Relaxed crystal structures

CaCu3Pt4O12 (Im-3), relaxed in PBE:
{"group": "Im-3", "cell": {"a": 7.589}, "sites": [["Ca", "2a", 0, 0, 0], ["Cu", "6b", 0, 0.5, 0.5], ["Pt", "8c", 0.25, 0.25, 0.25], ["O", "24g", 0, 0.1665, 0.3042]]}

CaCu3Mn4O12 (Im-3), relaxed in PBE:
{"group": "Im-3", "cell": {"a": 7.242}, "sites": [["Ca", "2a", 0, 0, 0], ["Cu", "6b", 0, 0.5, 0.5], ["Mn", "8c", 0.25, 0.25, 0.25], ["O", "24g", 0, 0.1803, 0.302]]}

Ca2MnSbO6 (P21/c), relaxed in PBE:
{"group": "P2_1/n", "cell": {"a": 5.358, "b": 5.485, "c": 8.259, "beta": 88.19}, "sites": [["Ca", "4e", 0.979, 0.0487, 0.2446], ["Mn", "2c", 0, 0.5, 0], ["Sb", "2b", 0.5, 0, 0], ["O", "4e", 0.0969, 0.4686, 0.2681], ["O", "4e", 0.7123, 0.2964, 0.0573], ["O", "4e", 0.1982, 0.2139, 0.9521]]}

Ca2NiOsO6 (P21/c), relaxed in PBE:
{"group": "P2_1/n", "cell": {"a": 5.372, "b": 5.614, "c": 7.642, "beta": 89.71}, "sites": [["Ca", "4e", 0.9843, 0.0607, 0.2492], ["Ni", "2c", 0, 0.5, 0], ["Os", "2b", 0.5, 0, 0], ["O", "4e", 0.0969, 0.4682, 0.2572], ["O", "4e", 0.6849, 0.2902, 0.0509], ["O", "4e", 0.2077, 0.192, 0.9513]]}

CaZn3Mn4O12 (Im-3), relaxed in PBE:
{"group": "Im-3", "cell": {"a": 7.308}, "sites": [["Ca", "2a", 0, 0, 0], ["Zn", "6b", 0, 0.5, 0.5], ["Mn", "8c", 0.25, 0.25, 0.25], ["O", "24g", 0, 0.1895, 0.2986]]}

CaFeO3 (Pnma), relaxed in PBE:
{"group": "Pnma", "cell": {"a": 5.351, "b": 7.507, "c": 5.308}, "sites": [["Ca", "4c", 0.0375, 0.25, 0.4931], ["Fe", "4a", 0, 0, 0], ["O", "4c", 0.4894, 0.25, 0.5642], ["O", "8d", 0.2151, 0.5334, 0.7149]]}

Ca2FeGaO6 (P21/c), relaxed in PBE:
{"group": "P2_1/n", "cell": {"a": 5.323, "b": 5.399, "c": 7.539, "beta": 90.15}, "sites": [["Ca", "4e", 0.9903, 0.0458, 0.2497], ["Ga", "2c", 0, 0.5, 0], ["Fe", "2b", 0.5, 0, 0], ["O", "4e", 0.0772, 0.4828, 0.2581], ["O", "4e", 0.6996, 0.2824, 0.0411], ["O", "4e", 0.2169, 0.2023, 0.9604]]}

Ca2CoFeO6 (P21/c), relaxed in PBE:
{"group": "P2_1/n", "cell": {"a": 5.264, "b": 5.319, "c": 7.457, "beta": 89.97}, "sites": [["Ca", "4e", 0.9918, 0.0428, 0.2497], ["Co", "2c", 0, 0.5, 0], ["Fe", "2b", 0.5, 0, 0], ["O", "4e", 0.0693, 0.4886, 0.2511], ["O", "4e", 0.708, 0.2876, 0.0363], ["O", "4e", 0.2102, 0.2093, 0.9639]]}

Ca2NiMnO6 (P21/c), relaxed in PBE:
{"group": "P2_1/n", "cell": {"a": 5.267, "b": 5.33, "c": 7.462, "beta": 89.91}, "sites": [["Ca", "4e", 0.9902, 0.0478, 0.2495], ["Ni", "2c", 0, 0.5, 0], ["Mn", "2b", 0.5, 0, 0], ["O", "4e", 0.0779, 0.4852, 0.2511], ["O", "4e", 0.7051, 0.2904, 0.0407], ["O", "4e", 0.207, 0.2064, 0.9606]]}

Ca2CrSbO6 (P21/c), relaxed in PBE:
{"group": "P2_1/n", "cell": {"a": 5.451, "b": 5.575, "c": 7.766, "beta": 89.71}, "sites": [["Ca", "4e", 0.9875, 0.05, 0.2491], ["Cr", "2c", 0, 0.5, 0], ["Sb", "2b", 0.5, 0, 0], ["O", "4e", 0.0927, 0.471, 0.2496], ["O", "4e", 0.7028, 0.2943, 0.0491], ["O", "4e", 0.2027, 0.205, 0.9522]]}

Ca2CrSnO6 (P21/c), relaxed in PBE:
{"group": "P2_1/n", "cell": {"a": 5.434, "b": 5.584, "c": 7.756, "beta": 89.67}, "sites": [["Ca", "4e", 0.9874, 0.051, 0.2497], ["Cr", "2c", 0, 0.5, 0], ["Sn", "2b", 0.5, 0, 0], ["O", "4e", 0.0921, 0.4707, 0.2397], ["O", "4e", 0.7126, 0.3049, 0.047], ["O", "4e", 0.1926, 0.2119, 0.9502]]}

Ca2MnSbO6 (P21/c), relaxed in PBE:
{"group": "P2_1/n", "cell": {"a": 5.498, "b": 5.637, "c": 7.712, "beta": 90.2}, "sites": [["Ca", "4e", 0.9887, 0.0505, 0.2501], ["Mn", "2c", 0, 0.5, 0], ["Sb", "2b", 0.5, 0, 0], ["O", "4e", 0.0912, 0.4709, 0.2449], ["O", "4e", 0.7035, 0.2938, 0.0467], ["O", "4e", 0.2046, 0.204, 0.9527]]}

CaMn4Pd3O12 (Im-3), relaxed in PBE:
{"group": "Im-3", "cell": {"a": 7.373}, "sites": [["Ca", "2a", 0, 0, 0], ["Pd", "6b", 0, 0.5, 0.5], ["Mn", "8c", 0.25, 0.25, 0.25], ["O", "24g", 0, 0.1816, 0.2952]]}

Ca2Mn3O8 (C2/m), relaxed in PBE:
{"group": "C2/m", "cell": {"a": 11.067, "b": 5.881, "c": 4.976, "beta": 109.7}, "sites": [["Ca", "4i", 0.7244, 0, 0.6656], ["Mn", "2c", 0, 0, 0.5], ["Mn", "4g", 0, 0.2601, 0], ["O", "8j", 0.1006, 0.2215, 0.3908], ["O", "4i", 0.096, 0, 0.9014], ["O", "4i", 0.6026, 0, 0.9603]]}

CaCr2O4 (Fd-3m), relaxed in PBE:
{"group": "Fd-3m", "origin": 2, "cell": {"a": 8.726}, "sites": [["Ca", "8a", 0.125, 0.125, 0.125], ["Cr", "16d", 0.5, 0.5, 0.5], ["O", "32e", 0.2691, 0.2691, 0.2691]]}
